Relaxed crystal structures

BaMn(PO4)2 (C2/m), relaxed in r2SCAN+U:
{"group": "C2/m", "cell": {"a": 7.984, "b": 5.127, "c": 7.693, "beta": 95.08}, "sites": [["Ba", "2a", 0, 0, 0], ["Mn", "2c", 0, 0, 0.5], ["P", "4i", 0.3703, 0, 0.6955], ["O", "4i", 0.2313, 0, 0.5466], ["O", "4i", 0.3175, 0, 0.8798], ["O", "8j", 0.0172, 0.2546, 0.3227]]}

Ba4Mn3Hf(PO4)8 (C2/m), relaxed in r2SCAN+U:
{"group": "C2/m", "cell": {"a": 16.229, "b": 10.345, "c": 7.758, "beta": 94.81}, "sites": [["Ba", "2a", 0, 0, 0], ["Ba", "2b", 0, 0.5, 0], ["Ba", "4e", 0.25, 0.25, 0], ["Hf", "2c", 0, 0, 0.5], ["Mn", "2d", 0, 0.5, 0.5], ["Mn", "4f", 0.25, 0.25, 0.5], ["P", "4i", 0.1925, 0, 0.7025], ["P", "4i", 0.6834, 0, 0.6934], ["P", "8j", 0.4315, 0.2427, 0.7026], ["O", "4i", 0.1218, 0, 0.5623], ["O", "4i", 0.6139, 0, 0.5482], ["O", "8j", 0.3643, 0.2517, 0.5523], ["O", "4i", 0.1661, 0, 0.8859], ["O", "4i", 0.6579, 0, 0.8764], ["O", "8j", 0.404, 0.2361, 0.884], ["O", "8j", 0.0132, 0.1352, 0.3081], ["O", "8j", 0.5115, 0.1247, 0.3239], ["O", "8j", 0.2549, 0.3763, 0.3199], ["O", "8j", 0.2614, 0.1221, 0.3265]]}

Ba4Mn3Th(PO4)8 (C2/m), relaxed in r2SCAN+U:
{"group": "C2/m", "cell": {"a": 16.397, "b": 10.409, "c": 7.906, "beta": 94.73}, "sites": [["Ba", "2a", 0, 0, 0], ["Ba", "2b", 0, 0.5, 0], ["Ba", "4e", 0.25, 0.25, 0], ["Th", "2c", 0, 0, 0.5], ["Mn", "2d", 0, 0.5, 0.5], ["Mn", "4f", 0.25, 0.25, 0.5], ["P", "4i", 0.2003, 0, 0.7056], ["P", "4i", 0.682, 0, 0.6893], ["P", "8j", 0.4287, 0.2354, 0.7088], ["O", "4i", 0.1314, 0, 0.5667], ["O", "4i", 0.613, 0, 0.5473], ["O", "8j", 0.365, 0.256, 0.5566], ["O", "4i", 0.173, 0, 0.8851], ["O", "4i", 0.6572, 0, 0.8689], ["O", "8j", 0.398, 0.2161, 0.8819], ["O", "8j", 0.0161, 0.1427, 0.2811], ["O", "8j", 0.5125, 0.1232, 0.3271], ["O", "8j", 0.2501, 0.3749, 0.3185], ["O", "8j", 0.2637, 0.1222, 0.331]]}

Ba4CeMn3(PO4)8 (C2/m), relaxed in r2SCAN+U:
{"group": "C2/m", "cell": {"a": 15.68, "b": 10.414, "c": 10.851, "beta": 131.37}, "sites": [["Ba", "4g", 0, 0.2487, 0], ["Ba", "4i", 0.2533, 0, 0.5202], ["Mn", "2c", 0, 0, 0.5], ["Mn", "4e", 0.25, 0.25, 0], ["Ce", "2d", 0, 0.5, 0.5], ["P", "4i", 0.0857, 0, 0.8643], ["P", "4i", 0.403, 0, 0.1051], ["P", "8j", 0.1738, 0.2381, 0.6415], ["O", "4i", 0.0307, 0, 0.1867], ["O", "4i", 0.0884, 0, 0.7262], ["O", "4i", 0.3995, 0, 0.2417], ["O", "4i", 0.4794, 0, 0.8389], ["O", "8j", 0.0983, 0.1243, 0.5244], ["O", "8j", 0.1231, 0.3596, 0.5315], ["O", "8j", 0.15, 0.1223, 0.9728], ["O", "8j", 0.1591, 0.3758, 0.9969], ["O", "8j", 0.1622, 0.2549, 0.7707], ["O", "8j", 0.2079, 0.283, 0.2966]]}

Ba4CeMn3(PO4)8 (C2/m), relaxed in HSE06:
{"group": "C2/m", "cell": {"a": 15.726, "b": 10.347, "c": 11.012, "beta": 131.52}, "sites": [["Ba", "4g", 0, 0.2484, 0], ["Ba", "4i", 0.2555, 0, 0.5252], ["Mn", "2c", 0, 0, 0.5], ["Mn", "4e", 0.25, 0.25, 0], ["Ce", "2d", 0, 0.5, 0.5], ["P", "4i", 0.0834, 0, 0.8599], ["P", "4i", 0.4061, 0, 0.1087], ["P", "8j", 0.1766, 0.2379, 0.6475], ["O", "4i", 0.0317, 0, 0.1878], ["O", "4i", 0.082, 0, 0.7203], ["O", "4i", 0.411, 0, 0.2509], ["O", "4i", 0.479, 0, 0.8427], ["O", "8j", 0.1004, 0.1241, 0.5319], ["O", "8j", 0.1263, 0.3605, 0.5403], ["O", "8j", 0.1486, 0.1227, 0.9665], ["O", "8j", 0.1577, 0.3755, 0.9905], ["O", "8j", 0.1676, 0.2555, 0.7769], ["O", "8j", 0.2061, 0.2852, 0.2926]]}

Ba4Mn3Po(PO4)8 (C2/m), relaxed in r2SCAN+U:
{"group": "C2/m", "cell": {"a": 15.649, "b": 10.4, "c": 10.811, "beta": 131.34}, "sites": [["Ba", "4g", 0, 0.2495, 0], ["Ba", "4i", 0.2525, 0, 0.5186], ["Mn", "2c", 0, 0, 0.5], ["Mn", "4e", 0.25, 0.25, 0], ["Po", "2d", 0, 0.5, 0.5], ["P", "4i", 0.086, 0, 0.8652], ["P", "4i", 0.4027, 0, 0.108], ["P", "8j", 0.1724, 0.2392, 0.6401], ["O", "4i", 0.0308, 0, 0.1864], ["O", "4i", 0.089, 0, 0.7269], ["O", "4i", 0.3939, 0, 0.2392], ["O", "4i", 0.4786, 0, 0.8333], ["O", "8j", 0.0978, 0.1247, 0.523], ["O", "8j", 0.1208, 0.3614, 0.5293], ["O", "8j", 0.1502, 0.1224, 0.9739], ["O", "8j", 0.1588, 0.3759, 0.9966], ["O", "8j", 0.1613, 0.2541, 0.7701], ["O", "8j", 0.2095, 0.2794, 0.2999]]}

Ba4Mn3Po(PO4)8 (P-1), relaxed in r2SCAN+U:
{"group": "P-1", "cell": {"a": 8.142, "b": 10.388, "c": 8.884, "alpha": 73.39, "beta": 67.43, "gamma": 90.11}, "sites": [["Po", "1a", 0, 0, 0], ["Mn", "1c", 0, 0.5, 0], ["Mn", "2i", 0.502, 0.2524, -0.0035], ["Ba", "2i", 0.7602, 0.8598, 0.5157], ["Ba", "2i", 0.746, 0.3768, 0.4972], ["P", "2i", 0.294, 0.9511, 0.2035], ["P", "2i", 0.2715, 0.4535, 0.1904], ["P", "2i", 0.7534, 0.2123, 0.2034], ["P", "2i", 0.7586, 0.6858, 0.2041], ["O", "2i", 0.2286, 0.9862, 0.0603], ["O", "2i", 0.1506, 0.9082, 0.3853], ["O", "2i", 0.4083, 0.0819, 0.1793], ["O", "2i", 0.4075, 0.832, 0.1821], ["O", "2i", 0.2034, 0.4898, 0.0482], ["O", "2i", 0.1312, 0.4027, 0.3733], ["O", "2i", 0.3862, 0.5801, 0.1774], ["O", "2i", 0.3953, 0.3396, 0.1659], ["O", "2i", 0.7065, 0.2404, 0.0456], ["O", "2i", 0.6003, 0.1965, 0.3738], ["O", "2i", 0.8475, 0.0812, 0.2174], ["O", "2i", 0.8974, 0.3287, 0.1691], ["O", "2i", 0.705, 0.7345, 0.0513], ["O", "2i", 0.6106, 0.6281, 0.3801], ["O", "2i", 0.8695, 0.8068, 0.207], ["O", "2i", 0.8883, 0.5765, 0.1769]]}
